Relaxed surfaces of SrRhGe3 (I4mm)

Miller indices refer to the conventional cell with roughly a = 4.5 Å, c = 10.1 Å. A slab's termination, or an adsorbate's site, needn't be the most stable one. Unless it was free, the lattice is the bulk crystal's, which may come from another functional.

A (100) slab (12 Ge, 4 Rh and 4 Sr atoms), relaxed in RPBE:
20
Lattice="4.5332 0 0 0 10.3169 0 0 0 22.1998" pbc="T T F"
Ge 2.267 2.689 7.673
Ge 0 4.227 7.716
Ge 2.267 7.684 7.71
Sr 0 10.266 7.789
Rh 0 6.684 7.895
Rh 2.267 1.511 9.881
Ge 0 2.631 9.908
Sr 2.267 5.193 10.007
Ge 2.267 9.35 9.994
Ge 0 7.788 10.073
Ge 2.267 2.629 12.126
Sr 0 0.035 12.193
Ge 0 4.191 12.206
Rh 0 6.669 12.319
Ge 2.267 7.789 12.292
Rh 2.267 1.526 14.305
Sr 2.267 5.108 14.411
Ge 0 2.526 14.49
Ge 0 7.847 14.527
Ge 2.267 9.386 14.484

A (100) slab with H added as an adsorbate (24 Ge, 1 H, 8 Rh and 8 Sr atoms), relaxed in RPBE with the first 20 atoms held:
41
Lattice="9.0664 0 0 0 10.3169 0 0 0 22.1998" pbc="T T F"
Ge 2.267 2.689 6.423
Ge 6.8 2.689 6.423
Ge 0 4.227 6.466
Ge 4.533 4.227 6.466
Ge 2.267 7.684 6.46
Ge 6.8 7.684 6.46
Sr 0 10.266 6.539
Sr 4.533 10.266 6.539
Rh 0 6.684 6.645
Rh 4.533 6.684 6.645
Rh 2.267 1.511 8.631
Rh 6.8 1.511 8.631
Ge 0 2.631 8.658
Ge 4.533 2.631 8.658
Ge 2.267 9.35 8.744
Ge 6.8 9.35 8.744
Sr 2.267 5.193 8.757
Sr 6.8 5.193 8.757
Ge 0 7.788 8.823
Ge 4.533 7.788 8.823
Sr 0.002 0.026 10.949
Sr 4.531 0.027 10.95
Ge 2.266 2.6 10.901
Ge 6.8 2.601 10.882
Ge 0.011 4.202 10.933
Ge 4.522 4.202 10.933
Ge 2.267 7.767 11.022
Rh 0.007 6.68 11.08
Rh 4.526 6.68 11.08
Ge 6.8 7.792 11.051
Rh 6.8 1.518 13.072
Rh 2.268 1.44 13.169
Sr 2.267 5.098 13.166
Sr 6.8 5.095 13.165
Ge 0.006 2.48 13.287
Ge 4.529 2.484 13.285
Ge 4.543 7.841 13.302
Ge 9.056 7.84 13.303
Ge 2.267 9.339 13.267
Ge 6.801 9.388 13.251
H 2.282 1.192 14.765

A (100) slab with H added as an adsorbate (24 Ge, 1 H, 8 Rh and 8 Sr atoms), relaxed in RPBE with the first 20 atoms held:
41
Lattice="9.0664 0 0 0 10.3169 0 0 0 22.1998" pbc="T T F"
Ge 2.267 2.689 6.423
Ge 6.8 2.689 6.423
Ge 0 4.227 6.466
Ge 4.533 4.227 6.466
Ge 2.267 7.684 6.46
Ge 6.8 7.684 6.46
Sr 0 10.266 6.539
Sr 4.533 10.266 6.539
Rh 0 6.684 6.645
Rh 4.533 6.684 6.645
Rh 2.267 1.511 8.631
Rh 6.8 1.511 8.631
Ge 0 2.631 8.658
Ge 4.533 2.631 8.658
Ge 2.267 9.35 8.744
Ge 6.8 9.35 8.744
Sr 2.267 5.193 8.757
Sr 6.8 5.193 8.757
Ge 0 7.788 8.823
Ge 4.533 7.788 8.823
Sr 4.533 0.011 10.938
Ge 2.284 2.61 10.895
Ge 6.782 2.61 10.895
Ge 0 4.204 10.882
Ge 4.533 4.205 10.944
Sr 0 0.055 10.961
Rh 0 6.669 11.059
Rh 4.533 6.667 11.066
Ge 2.268 7.783 11.061
Ge 6.798 7.783 11.061
Rh 2.283 1.51 13.071
Rh 6.784 1.51 13.071
Sr 2.226 5.063 13.176
Sr 6.841 5.062 13.175
Ge 0 7.868 13.249
Ge 4.533 2.447 13.294
Ge 4.533 7.815 13.307
Ge 2.3 9.365 13.275
Ge 6.766 9.366 13.274
Ge 0 2.352 13.507
H 0 3.982 14.035

A (100) slab with H added as an adsorbate (24 Ge, 1 H, 8 Rh and 8 Sr atoms), relaxed in RPBE with the first 20 atoms held:
41
Lattice="9.0664 0 0 0 10.3169 0 0 0 22.1998" pbc="T T F"
Ge 2.267 2.689 6.423
Ge 6.8 2.689 6.423
Ge 0 4.227 6.466
Ge 4.533 4.227 6.466
Ge 2.267 7.684 6.46
Ge 6.8 7.684 6.46
Sr 0 10.266 6.539
Sr 4.533 10.266 6.539
Rh 0 6.684 6.645
Rh 4.533 6.684 6.645
Rh 2.267 1.511 8.631
Rh 6.8 1.511 8.631
Ge 0 2.631 8.658
Ge 4.533 2.631 8.658
Ge 2.267 9.35 8.744
Ge 6.8 9.35 8.744
Sr 2.267 5.193 8.757
Sr 6.8 5.193 8.757
Ge 0 7.788 8.823
Ge 4.533 7.788 8.823
Ge 2.248 2.601 10.887
Ge 6.818 2.601 10.887
Sr 0 0.003 10.956
Sr 4.533 0.016 10.955
Ge 0 4.219 10.966
Ge 4.533 4.193 10.954
Rh 0 6.673 11.074
Rh 4.533 6.667 11.074
Ge 2.267 7.77 11.072
Ge 6.799 7.77 11.072
Rh 2.271 1.487 13.065
Rh 6.795 1.487 13.065
Sr 2.249 5.078 13.177
Sr 6.817 5.078 13.177
Ge 0 2.42 13.304
Ge 4.533 2.495 13.261
Ge 4.533 7.799 13.307
Ge 0 7.888 13.301
Ge 2.317 9.354 13.295
Ge 6.749 9.354 13.295
H 0 6.804 14.55
